Relaxed structures: Fm-3m K2SnCl6(100) on Fm-3m RbBr(100)

1 cell of K2SnCl6(100) on 2 of RbBr(100), with [01-1] along [001]; the film is strained by −1.9% and −1.9% in the plane and +1.9% along its normal. The learned potential PET-MAD placed the film on the substrate, for up to three pairs of terminations. DFT then relaxed up to 6 Å on each side of the interface, with the rest of the substrate held and the rest of the film rigid, and the same atoms of each slab alone.

The interface (12 Br, 24 Cl, 8 K, 12 Rb and 4 Sn atoms), relaxed in r2SCAN+rVV10:
60
Lattice="4.8483 4.8483 0 -4.8483 4.8483 0 0 0 53.76" pbc="T T F"
Rb -2.424 2.425 6.759
Rb 2.424 2.424 6.759
Br -0.001 4.847 6.759
Br 4.847 4.847 6.759
Br 2.419 2.424 10.181
Rb -4.837 4.857 10.174
Rb 0.011 4.857 10.174
Br 2.419 7.272 10.181
Br 0 0 13.613
Rb -2.424 2.424 13.613
Rb 2.424 2.424 13.613
Br 0 4.848 13.613
Rb 0 0 17.041
Br -2.424 2.424 17.041
Br 2.424 2.424 17.041
Rb 0 4.848 17.041
Rb 2.393 2.403 20.444
Br 0 4.859 20.42
Rb -2.43 2.442 20.512
Br 4.809 4.833 20.509
Br 2.358 2.374 23.79
Rb 0.033 4.883 23.794
Rb 4.758 4.816 23.949
Br -2.407 2.501 24.053
Cl 0.01 5.441 26.898
K -2.366 3.039 27.361
Cl -0.119 8.068 29.176
Cl -2.562 5.62 29.253
Sn -0.144 5.653 29.358
Cl 2.287 5.645 29.518
Cl -0.138 3.226 29.567
Cl -0.243 5.811 31.802
K -2.568 3.247 31.942
K 2.258 3.263 31.898
Cl -0.105 0.76 31.983
Sn -0.128 0.793 34.43
Cl -0.107 3.216 34.431
Cl -2.552 5.619 34.432
Cl 2.297 5.661 34.429
Cl -0.15 8.065 34.432
Cl -0.129 0.793 36.878
K -2.554 3.215 36.947
K 2.294 3.216 36.947
Cl -0.127 5.639 37.015
Cl -0.151 3.216 39.464
Sn -0.128 5.641 39.463
Cl 2.296 5.619 39.464
Cl -2.552 5.661 39.462
Cl -0.107 8.064 39.463
K 2.291 3.214 41.925
Cl -0.132 5.64 41.914
K -2.557 3.217 41.992
Cl -0.125 0.796 42.081
Sn -0.129 0.789 44.54
Cl -0.118 3.216 44.497
Cl -2.552 5.633 44.495
Cl 2.292 5.643 44.489
Cl -0.141 8.058 44.487
K 2.299 3.214 46.457
Cl -0.135 0.78 47.004

The strained slab of Fm-3m K2SnCl6(100) alone (24 Cl, 8 K and 4 Sn atoms), relaxed in r2SCAN+rVV10:
36
Lattice="4.8483 4.8483 0 -4.8483 4.8483 0 0 0 33.6" pbc="T T F"
Cl -0.138 5.657 6.742
K -2.558 3.239 7.29
Sn -0.135 5.662 9.207
Cl -0.118 8.09 9.249
Cl -0.153 3.234 9.259
Cl -2.562 5.669 9.252
Cl 2.29 5.655 9.253
Cl -0.135 5.667 11.664
Cl -0.134 0.815 11.837
K -2.563 3.238 11.815
K 2.285 3.241 11.752
Sn -0.133 0.817 14.284
Cl -0.112 3.24 14.284
Cl -2.557 5.643 14.285
Cl 2.291 5.685 14.283
Cl -0.156 8.089 14.286
Cl -0.134 0.817 16.732
K -2.56 3.239 16.801
K 2.289 3.24 16.801
Cl -0.132 5.663 16.869
Cl -0.156 3.24 19.318
Cl 2.291 5.643 19.318
Cl -2.557 5.685 19.316
Sn -0.133 5.665 19.317
Cl -0.112 8.088 19.317
K -2.562 3.241 21.846
K 2.286 3.238 21.779
Cl -0.137 5.664 21.768
Cl -0.13 0.82 21.935
Cl -2.557 5.657 24.349
Cl 2.287 5.667 24.343
Cl -0.147 8.082 24.341
Sn -0.135 0.813 24.394
Cl -0.123 3.24 24.351
K 2.293 3.238 26.311
Cl -0.14 0.804 26.858
